Relaxed structures from a DFT study of NHNH adsorbed on N/Ti-terminated TiN(100)

They can include metastable forms and reference structures, such as a clean host or a free molecule. Learned potentials proposed many of the starting structures, and made any amorphous part.

A slab (H2N50Ti48), relaxed in rev-vdW-DF2 with the first 48 atoms held:
100
Lattice="10.7848 0 0 -4.148 9.9552 0 0 0 22.5" pbc="T T F"
N 0.01 0 6
Ti 2.084 0.415 6
N 4.158 0.83 6
Ti 6.232 1.244 6
N 8.306 1.659 6
Ti -0.405 2.074 6
N 1.669 2.489 6
Ti 3.743 2.904 6
N 5.817 3.318 6
Ti 7.891 3.733 6
N -0.82 4.148 6
Ti 1.254 4.563 6
N 3.328 4.978 6
Ti 5.402 5.392 6
N 7.476 5.807 6
Ti -1.234 6.222 6
N 0.84 6.637 6
Ti 2.914 7.052 6
N 4.988 7.466 6
Ti 7.062 7.881 6
N -1.649 8.296 6
Ti 0.425 8.711 6
N 2.499 9.126 6
Ti 4.573 9.54 6
Ti 0.01 0 8.115
N 2.084 0.415 8.115
Ti 4.158 0.83 8.115
N 6.232 1.244 8.115
Ti 8.306 1.659 8.115
N -0.405 2.074 8.115
Ti 1.669 2.489 8.115
N 3.743 2.904 8.115
Ti 5.817 3.318 8.115
N 7.891 3.733 8.115
Ti -0.82 4.148 8.115
N 1.254 4.563 8.115
Ti 3.328 4.978 8.115
N 5.402 5.392 8.115
Ti 7.476 5.807 8.115
N -1.234 6.222 8.115
Ti 0.84 6.637 8.115
N 2.914 7.052 8.115
Ti 4.988 7.466 8.115
N 7.062 7.881 8.115
Ti -1.649 8.296 8.115
N 0.425 8.711 8.115
Ti 2.499 9.126 8.115
N 4.573 9.54 8.115
Ti 2.112 0.396 10.216
Ti 6.209 1.243 10.224
N 8.301 1.657 10.244
Ti -0.402 2.072 10.221
N 1.673 2.485 10.244
Ti 3.751 2.882 10.224
Ti 7.893 3.732 10.223
N -0.819 4.154 10.244
Ti 1.254 4.563 10.213
N 3.328 4.972 10.244
Ti 5.401 5.394 10.223
Ti -1.242 6.244 10.224
N 0.836 6.641 10.244
Ti 2.911 7.053 10.221
N 4.993 7.469 10.244
Ti 7.085 7.883 10.224
Ti 0.396 8.73 10.216
N 2.494 9.127 10.244
Ti 4.573 9.54 10.213
N -4.133 9.954 10.244
N 4.159 0.83 10.268
N 5.817 3.319 10.251
N 7.476 5.807 10.251
N -1.65 8.295 10.268
Ti 8.313 1.659 12.232
Ti 1.672 2.495 12.229
Ti 5.814 3.313 12.244
Ti -0.816 4.141 12.232
Ti 3.325 4.984 12.232
Ti 7.48 5.812 12.244
Ti 0.837 6.63 12.229
Ti 4.981 7.467 12.232
Ti 2.504 9.13 12.229
Ti -4.143 9.95 12.229
N 2.053 0.435 12.267
N 0.456 8.69 12.268
N 6.243 1.245 12.391
N -0.405 2.074 12.388
N 3.74 2.914 12.391
N 7.891 3.733 12.389
N 1.254 4.563 12.381
N 5.403 5.392 12.388
N -1.231 6.212 12.391
N 2.914 7.051 12.388
N 7.051 7.88 12.391
N 4.573 9.54 12.381
Ti 4.144 0.809 12.459
Ti -1.636 8.317 12.459
N 3.702 0.15 14.364
N -1.197 8.978 14.364
H 3.923 0.49 15.307
H -1.427 8.644 15.307

A slab (H2N50Ti48), relaxed in rev-vdW-DF2 with the first 48 atoms held:
100
Lattice="10.7848 0 0 -4.148 9.9552 0 0 0 22.5" pbc="T T F"
N 0.01 0 6
Ti 2.084 0.415 6
N 4.158 0.83 6
Ti 6.232 1.244 6
N 8.306 1.659 6
Ti -0.405 2.074 6
N 1.669 2.489 6
Ti 3.743 2.904 6
N 5.817 3.318 6
Ti 7.891 3.733 6
N -0.82 4.148 6
Ti 1.254 4.563 6
N 3.328 4.978 6
Ti 5.402 5.392 6
N 7.476 5.807 6
Ti -1.234 6.222 6
N 0.84 6.637 6
Ti 2.914 7.052 6
N 4.988 7.466 6
Ti 7.062 7.881 6
N -1.649 8.296 6
Ti 0.425 8.711 6
N 2.499 9.126 6
Ti 4.573 9.54 6
Ti 0.01 0 8.115
N 2.084 0.415 8.115
Ti 4.158 0.83 8.115
N 6.232 1.244 8.115
Ti 8.306 1.659 8.115
N -0.405 2.074 8.115
Ti 1.669 2.489 8.115
N 3.743 2.904 8.115
Ti 5.817 3.318 8.115
N 7.891 3.733 8.115
Ti -0.82 4.148 8.115
N 1.254 4.563 8.115
Ti 3.328 4.978 8.115
N 5.402 5.392 8.115
Ti 7.476 5.807 8.115
N -1.234 6.222 8.115
Ti 0.84 6.637 8.115
N 2.914 7.052 8.115
Ti 4.988 7.466 8.115
N 7.062 7.881 8.115
Ti -1.649 8.296 8.115
N 0.425 8.711 8.115
Ti 2.499 9.126 8.115
N 4.573 9.54 8.115
Ti 2.09 0.366 10.231
N 4.161 0.84 10.238
Ti 6.245 1.26 10.216
N 8.312 1.657 10.239
Ti -0.402 2.05 10.22
Ti 3.743 2.93 10.217
N 5.815 3.323 10.239
Ti 7.885 3.721 10.221
N -0.82 4.145 10.243
Ti 1.254 4.593 10.233
N 3.316 4.987 10.247
Ti 5.38 5.385 10.22
N 7.473 5.805 10.237
Ti -1.22 6.262 10.2
Ti 2.878 7.04 10.227
Ti 7.111 7.899 10.226
Ti 0.391 8.688 10.216
N 2.502 9.129 10.24
Ti 4.598 9.549 10.217
N -4.124 9.948 10.248
N 1.671 2.485 10.251
N 0.831 6.641 10.289
N 4.99 7.468 10.25
N -1.645 8.294 10.278
Ti 4.165 0.854 12.218
Ti 8.316 1.657 12.235
Ti 1.669 2.501 12.235
Ti 5.818 3.326 12.234
Ti -0.828 4.116 12.223
Ti 3.314 4.993 12.248
Ti 7.463 5.806 12.215
N -1.272 6.155 12.247
Ti 4.982 7.464 12.232
Ti 2.515 9.138 12.218
Ti -4.111 9.936 12.248
N 0.492 8.811 12.256
N 2.112 0.4 12.392
N 6.242 1.257 12.376
N -0.391 2.066 12.389
N 3.737 2.913 12.384
N 7.89 3.729 12.385
N 1.236 4.567 12.4
N 5.396 5.401 12.388
Ti 0.765 6.643 12.404
N 2.904 7.068 12.396
N 7.05 7.869 12.36
N 4.584 9.536 12.382
Ti -1.556 8.222 12.666
N -0.284 7.442 14.227
N -1.646 7.637 14.55
H 0.224 8.252 14.604
H -2.085 6.762 14.865
